Relaxed surfaces of NiMgTi3ZrO10 (P2/m)

Miller indices refer to the conventional cell with roughly a = 10.1 Å, b = 3.8 Å, c = 9.8 Å, beta = 89.0°. A slab's termination, or an adsorbate's site, needn't be the most stable one. Unless it was free, the lattice is the bulk crystal's, which may come from another functional.

A (011) slab with OH added as an adsorbate (1 H, 6 Mg, 6 Ni, 61 O, 18 Ti and 6 Zr atoms, net moment 1 μB), relaxed in r2SCAN with the first 48 atoms held:
98
Lattice="10.0739 0 0 -0.1732 10.5244 0 0 0 24.436" pbc="T T F"
O 5.345 3.988 6.233
O 2.163 8.318 6.25
O 9.527 4.063 6.438
O 5.563 9.533 6.366
O 9.36 9.341 6.453
O 2.443 3.243 6.638
O 6.041 7.048 6.748
Zr 4.127 8.03 6.807
Mg 7.444 8.458 6.786
Ni 7.702 3.038 6.85
O 9.013 1.68 7.035
Ti 4.233 2.736 7.065
O 8.827 6.957 7.095
Ti 0.571 7.976 7.094
O 6.222 1.841 7.161
Ti 0.706 2.732 7.154
O 3.948 0.942 7.515
O 3.795 6.241 7.628
Ti 5.768 0.233 7.749
O 1.128 0.987 7.687
Zr 5.659 5.34 7.676
O 1.022 6.225 7.677
Ti 9.467 0.088 7.795
Ti 9.404 5.389 7.774
O 7.58 4.492 8.151
Mg 2.451 4.946 8.222
O 7.442 9.957 8.196
Ni 2.356 10.346 8.233
O 3.974 9.064 8.469
O 4.234 3.71 8.596
O 0.692 9.015 8.596
O 0.733 3.735 8.66
O 9.521 0.337 9.849
O 5.65 0.457 9.789
O 5.645 5.529 9.797
O 9.416 5.633 9.804
Ni 7.56 4.472 10.185
Mg 7.474 9.823 10.201
O 2.259 10.252 10.222
O 2.498 4.797 10.29
Zr 4.18 9.34 10.516
Ti 0.664 4.033 10.617
Ti 4.32 4.014 10.601
O 6.087 8.5 10.597
Ti 0.537 9.326 10.612
O 6.162 3.184 10.713
O 8.951 3.157 10.672
O 8.849 8.405 10.713
O 3.911 2.386 11.23
O 1.043 7.68 11.244
Ti 5.758 1.55 11.333
Ti 9.405 1.529 11.321
O 1.119 2.411 11.27
Ti 9.361 6.759 11.321
O 3.832 7.606 11.394
Zr 5.742 6.752 11.461
O 7.573 0.76 11.641
O 7.638 5.778 11.726
Mg 2.44 6.271 11.723
Ni 2.508 1.099 11.755
O 4.437 0.051 12.127
O 4.435 5.127 12.131
O 0.547 5.234 12.07
O 0.49 10.458 12.125
O 9.31 1.838 13.27
O 5.86 1.865 13.332
O 9.108 6.992 13.319
O 6.05 6.932 13.531
Mg 7.603 0.593 13.717
O 2.451 6.112 13.712
O 2.471 1.102 13.778
Ni 7.523 5.754 13.764
Ti 0.596 5.488 14.092
Ti 0.67 0.179 14.169
Zr 4.423 0.205 14.23
O 8.882 4.619 14.233
Ti 4.347 5.409 14.159
O 8.873 9.849 14.189
O 6.201 4.661 14.434
O 6.095 9.876 14.405
O 3.915 3.77 14.733
Ti 9.347 2.812 14.782
O 1.022 3.879 14.831
Ti 9.301 8.115 14.81
Ti 5.826 2.819 14.869
O 1.054 9.167 14.878
Ni 2.413 2.582 15.038
O 3.774 9.021 15.02
Mg 2.423 7.621 15.126
O 7.619 2.338 15.307
O 0.542 6.751 15.42
Zr 5.716 8.15 15.435
O 0.492 1.516 15.499
O 4.285 6.563 15.544
O 7.805 7.687 15.627
O 4.69 1.617 15.671
O 5.695 8.615 17.322
H 6.271 8.625 18.084

A (011) slab with OH added as an adsorbate (1 H, 6 Mg, 6 Ni, 61 O, 18 Ti and 6 Zr atoms, net moment 1 μB), relaxed in r2SCAN with the first 48 atoms held:
98
Lattice="10.0739 0 0 -0.1732 10.5244 0 0 0 24.436" pbc="T T F"
O 5.345 3.988 6.233
O 2.163 8.318 6.25
O 9.527 4.063 6.438
O 5.563 9.533 6.366
O 9.36 9.341 6.453
O 2.443 3.243 6.638
O 6.041 7.048 6.748
Zr 4.127 8.03 6.807
Mg 7.444 8.458 6.786
Ni 7.702 3.038 6.85
O 9.013 1.68 7.035
Ti 4.233 2.736 7.065
O 8.827 6.957 7.095
Ti 0.571 7.976 7.094
O 6.222 1.841 7.161
Ti 0.706 2.732 7.154
O 3.948 0.942 7.515
O 3.795 6.241 7.628
Ti 5.768 0.233 7.749
O 1.128 0.987 7.687
Zr 5.659 5.34 7.676
O 1.022 6.225 7.677
Ti 9.467 0.088 7.795
Ti 9.404 5.389 7.774
O 7.58 4.492 8.151
Mg 2.451 4.946 8.222
O 7.442 9.957 8.196
Ni 2.356 10.346 8.233
O 3.974 9.064 8.469
O 4.234 3.71 8.596
O 0.692 9.015 8.596
O 0.733 3.735 8.66
O 9.521 0.337 9.849
O 5.65 0.457 9.789
O 5.645 5.529 9.797
O 9.416 5.633 9.804
Ni 7.56 4.472 10.185
Mg 7.474 9.823 10.201
O 2.259 10.252 10.222
O 2.498 4.797 10.29
Zr 4.18 9.34 10.516
Ti 0.664 4.033 10.617
Ti 4.32 4.014 10.601
O 6.087 8.5 10.597
Ti 0.537 9.326 10.612
O 6.162 3.184 10.713
O 8.951 3.157 10.672
O 8.849 8.405 10.713
O 3.91 2.379 11.222
O 1.054 7.685 11.219
Ti 9.41 1.536 11.312
Ti 5.753 1.552 11.333
O 1.128 2.407 11.266
Ti 9.364 6.759 11.323
O 3.814 7.584 11.335
Zr 5.72 6.749 11.424
O 7.573 0.758 11.627
O 7.646 5.837 11.714
Mg 2.427 6.264 11.736
Ni 2.523 1.094 11.776
O 0.552 5.228 12.078
O 0.529 10.459 12.141
O 4.384 0.034 12.158
O 4.423 5.099 12.152
O 9.318 1.815 13.24
O 5.852 1.835 13.316
O 9.232 7.059 13.343
O 5.944 7.029 13.456
Mg 7.618 0.586 13.685
Ni 7.544 5.748 13.705
O 2.445 6.109 13.739
O 2.503 1.102 13.893
Ti 0.602 5.486 14.135
Ti 0.652 0.147 14.155
O 8.949 4.585 14.234
Ti 4.293 5.269 14.195
O 8.871 9.828 14.223
Zr 4.439 0.222 14.295
O 6.104 9.808 14.267
O 6.121 4.638 14.429
Ti 9.352 2.821 14.747
Ti 5.879 2.814 14.845
O 3.861 3.638 14.754
Ti 9.329 8.097 14.849
O 1.067 9.113 14.845
O 1.054 3.856 14.871
Zr 5.767 8.035 15.126
Ni 2.273 2.5 15.236
Mg 2.465 7.614 15.161
O 3.867 9.033 15.206
O 7.65 2.323 15.274
O 0.429 1.458 15.47
O 0.542 6.73 15.489
O 4.322 6.528 15.551
O 4.962 1.508 15.744
O 7.735 7.753 15.683
O 2.605 2.232 16.967
H 3.565 2.312 17.081

A (011) slab (6 Mg, 6 Ni, 60 O, 18 Ti and 6 Zr atoms), relaxed in r2SCAN with the first 48 atoms held:
96
Lattice="10.0739 0 0 -0.1732 10.5244 0 0 0 24.436" pbc="T T F"
O 5.345 3.988 6.233
O 2.163 8.318 6.25
O 9.527 4.063 6.438
O 5.563 9.533 6.366
O 9.36 9.341 6.453
O 2.443 3.243 6.638
O 6.041 7.048 6.748
Zr 4.127 8.03 6.807
Mg 7.444 8.458 6.786
Ni 7.702 3.038 6.85
O 9.013 1.68 7.035
Ti 4.233 2.736 7.065
O 8.827 6.957 7.095
Ti 0.571 7.976 7.094
O 6.222 1.841 7.161
Ti 0.706 2.732 7.154
O 3.948 0.942 7.515
O 3.795 6.241 7.628
Ti 5.768 0.233 7.749
O 1.128 0.987 7.687
Zr 5.659 5.34 7.676
O 1.022 6.225 7.677
Ti 9.467 0.088 7.795
Ti 9.404 5.389 7.774
O 7.58 4.492 8.151
Mg 2.451 4.946 8.222
O 7.442 9.957 8.196
Ni 2.356 10.346 8.233
O 3.974 9.064 8.469
O 4.234 3.71 8.596
O 0.692 9.015 8.596
O 0.733 3.735 8.66
O 9.521 0.337 9.849
O 5.65 0.457 9.789
O 5.645 5.529 9.797
O 9.416 5.633 9.804
Ni 7.56 4.472 10.185
Mg 7.474 9.823 10.201
O 2.259 10.252 10.222
O 2.498 4.797 10.29
Zr 4.18 9.34 10.516
Ti 0.664 4.033 10.617
Ti 4.32 4.014 10.601
O 6.087 8.5 10.597
Ti 0.537 9.326 10.612
O 6.162 3.184 10.713
O 8.951 3.157 10.672
O 8.849 8.405 10.713
O 3.913 2.38 11.224
O 1.052 7.684 11.225
Ti 5.755 1.55 11.336
Ti 9.411 1.531 11.321
O 1.124 2.406 11.263
Ti 9.365 6.763 11.326
O 3.814 7.587 11.337
Zr 5.722 6.748 11.421
O 7.577 0.766 11.647
O 7.642 5.838 11.717
Mg 2.428 6.264 11.736
Ni 2.515 1.092 11.753
O 4.43 0.035 12.141
O 4.424 5.106 12.148
O 0.554 5.225 12.088
O 0.487 10.455 12.133
O 9.34 1.829 13.278
O 5.841 1.855 13.342
O 9.209 7.073 13.34
O 5.923 7.027 13.468
Mg 7.623 0.619 13.714
Ni 7.547 5.746 13.707
O 2.46 6.132 13.741
O 2.493 1.072 13.786
Ti 0.609 5.476 14.145
Ti 0.67 0.175 14.163
Ti 4.307 5.335 14.187
Zr 4.417 0.226 14.263
O 8.947 4.579 14.251
O 6.107 9.85 14.312
O 8.877 9.863 14.262
O 6.127 4.625 14.424
Ti 9.367 2.833 14.786
O 3.853 3.724 14.772
Ti 9.329 8.112 14.84
O 1.074 9.132 14.839
Ti 5.84 2.832 14.872
O 1.061 3.885 14.91
Ni 2.375 2.527 15.087
Zr 5.772 8.059 15.131
Mg 2.457 7.634 15.15
O 3.86 9.044 15.191
O 7.631 2.325 15.301
O 0.546 1.501 15.499
O 0.541 6.746 15.485
O 4.337 6.558 15.575
O 4.727 1.581 15.704
O 7.737 7.766 15.684

A (011) slab (6 Mg, 6 Ni, 60 O, 18 Ti and 6 Zr atoms), relaxed in HSE06+D4 with the first 48 atoms held:
96
Lattice="10.0739 0 0 -0.1732 10.5244 0 0 0 24.436" pbc="T T F"
O 5.345 3.988 6.233
O 2.163 8.318 6.25
O 9.527 4.063 6.438
O 5.563 9.533 6.366
O 9.36 9.341 6.453
O 2.443 3.243 6.638
O 6.041 7.048 6.748
Zr 4.127 8.03 6.807
Mg 7.444 8.458 6.786
Ni 7.702 3.038 6.85
O 9.013 1.68 7.035
Ti 4.233 2.736 7.065
O 8.827 6.957 7.095
Ti 0.571 7.976 7.094
O 6.222 1.841 7.161
Ti 0.706 2.732 7.154
O 3.948 0.942 7.515
O 3.795 6.241 7.628
Ti 5.768 0.233 7.749
O 1.128 0.987 7.687
Zr 5.659 5.34 7.676
O 1.022 6.225 7.677
Ti 9.467 0.088 7.795
Ti 9.404 5.389 7.774
O 7.58 4.492 8.151
Mg 2.451 4.946 8.222
O 7.442 9.957 8.196
Ni 2.356 10.346 8.233
O 3.974 9.064 8.469
O 4.234 3.71 8.596
O 0.692 9.015 8.596
O 0.733 3.735 8.66
O 9.521 0.337 9.849
O 5.65 0.457 9.789
O 5.645 5.529 9.797
O 9.416 5.633 9.804
Ni 7.56 4.472 10.185
Mg 7.474 9.823 10.201
O 2.259 10.252 10.222
O 2.498 4.797 10.29
Zr 4.18 9.34 10.516
Ti 0.664 4.033 10.617
Ti 4.32 4.014 10.601
O 6.087 8.5 10.597
Ti 0.537 9.326 10.612
O 6.162 3.184 10.713
O 8.951 3.157 10.672
O 8.849 8.405 10.713
O 3.927 2.391 11.208
O 1.044 7.695 11.201
Ti 9.402 1.542 11.296
Ti 5.76 1.558 11.312
O 1.107 2.419 11.254
Ti 9.356 6.771 11.3
O 3.816 7.592 11.319
Zr 5.716 6.754 11.393
O 7.577 0.777 11.611
Ni 2.515 1.1 11.731
O 7.637 5.878 11.683
Mg 2.42 6.283 11.7
O 4.448 0.04 12.114
O 4.432 5.104 12.122
O 0.552 5.231 12.056
O 0.478 10.454 12.114
O 9.324 1.825 13.226
O 5.851 1.845 13.295
O 9.239 7.074 13.294
O 5.907 7.015 13.425
Mg 7.627 0.592 13.665
Ni 7.537 5.739 13.665
O 2.452 6.115 13.696
O 2.507 1.035 13.774
Ti 0.668 0.159 14.118
Ti 4.305 5.318 14.145
Ti 0.601 5.477 14.092
Zr 4.437 0.221 14.216
O 8.953 4.572 14.183
O 8.886 9.852 14.215
O 6.109 9.833 14.261
O 6.112 4.615 14.382
Ti 9.361 2.835 14.713
O 3.86 3.711 14.711
Ti 5.853 2.823 14.813
O 1.038 3.887 14.84
Ti 9.329 8.107 14.784
O 1.061 9.125 14.792
Ni 2.352 2.534 15.01
Mg 2.455 7.632 15.074
Zr 5.763 8.051 15.067
O 3.864 9.031 15.106
O 7.639 2.344 15.236
O 0.521 1.501 15.42
O 0.536 6.743 15.417
O 4.335 6.549 15.506
O 4.787 1.57 15.645
O 7.735 7.746 15.589

A (011) slab with OH added as an adsorbate (1 H, 6 Mg, 6 Ni, 61 O, 18 Ti and 6 Zr atoms, net moment 1 μB), relaxed in HSE06+D4 with the first 48 atoms held:
98
Lattice="10.0739 0 0 -0.1732 10.5244 0 0 0 24.436" pbc="T T F"
O 5.345 3.988 6.233
O 2.163 8.318 6.25
O 9.527 4.063 6.438
O 5.563 9.533 6.366
O 9.36 9.341 6.453
O 2.443 3.243 6.638
O 6.041 7.048 6.748
Zr 4.127 8.03 6.807
Mg 7.444 8.458 6.786
Ni 7.702 3.038 6.85
O 9.013 1.68 7.035
Ti 4.233 2.736 7.065
O 8.827 6.957 7.095
Ti 0.571 7.976 7.094
O 6.222 1.841 7.161
Ti 0.706 2.732 7.154
O 3.948 0.942 7.515
O 3.795 6.241 7.628
Ti 5.768 0.233 7.749
O 1.128 0.987 7.687
Zr 5.659 5.34 7.676
O 1.022 6.225 7.677
Ti 9.467 0.088 7.795
Ti 9.404 5.389 7.774
O 7.58 4.492 8.151
Mg 2.451 4.946 8.222
O 7.442 9.957 8.196
Ni 2.356 10.346 8.233
O 3.974 9.064 8.469
O 4.234 3.71 8.596
O 0.692 9.015 8.596
O 0.733 3.735 8.66
O 9.521 0.337 9.849
O 5.65 0.457 9.789
O 5.645 5.529 9.797
O 9.416 5.633 9.804
Ni 7.56 4.472 10.185
Mg 7.474 9.823 10.201
O 2.259 10.252 10.222
O 2.498 4.797 10.29
Zr 4.18 9.34 10.516
Ti 0.664 4.033 10.617
Ti 4.32 4.014 10.601
O 6.087 8.5 10.597
Ti 0.537 9.326 10.612
O 6.162 3.184 10.713
O 8.951 3.157 10.672
O 8.849 8.405 10.713
O 3.924 2.399 11.214
O 1.033 7.693 11.228
Ti 9.396 1.541 11.296
Ti 5.763 1.558 11.309
O 1.103 2.425 11.26
Ti 9.352 6.766 11.297
Zr 5.737 6.756 11.43
O 3.835 7.608 11.37
O 7.573 0.771 11.604
Ni 2.51 1.108 11.733
O 7.636 5.818 11.705
Mg 2.431 6.29 11.686
O 0.539 5.243 12.039
O 4.452 0.058 12.099
O 4.442 5.128 12.109
O 0.482 10.46 12.107
O 9.289 1.842 13.218
O 5.869 1.856 13.288
O 9.128 6.995 13.283
O 6.063 6.924 13.486
Mg 7.609 0.568 13.662
Ni 7.512 5.754 13.715
O 2.44 6.091 13.666
O 2.488 1.075 13.769
Ti 0.578 5.504 14.041
Ti 0.671 0.169 14.122
Ti 4.338 5.383 14.113
Zr 4.445 0.205 14.186
O 8.869 4.626 14.165
O 8.883 9.849 14.151
O 6.1 9.856 14.337
O 6.196 4.66 14.368
Ti 9.334 2.822 14.711
O 3.926 3.75 14.683
Ti 5.839 2.812 14.811
O 0.982 3.897 14.771
Ti 9.299 8.12 14.761
O 1.049 9.169 14.823
O 3.789 9.009 14.926
Ni 2.369 2.599 14.961
Mg 2.427 7.625 15.041
O 7.628 2.365 15.251
O 0.472 1.528 15.417
O 0.542 6.762 15.353
Zr 5.713 8.143 15.354
O 4.289 6.556 15.462
O 7.806 7.689 15.549
O 4.777 1.598 15.622
O 5.684 8.605 17.229
H 6.212 8.655 18.019
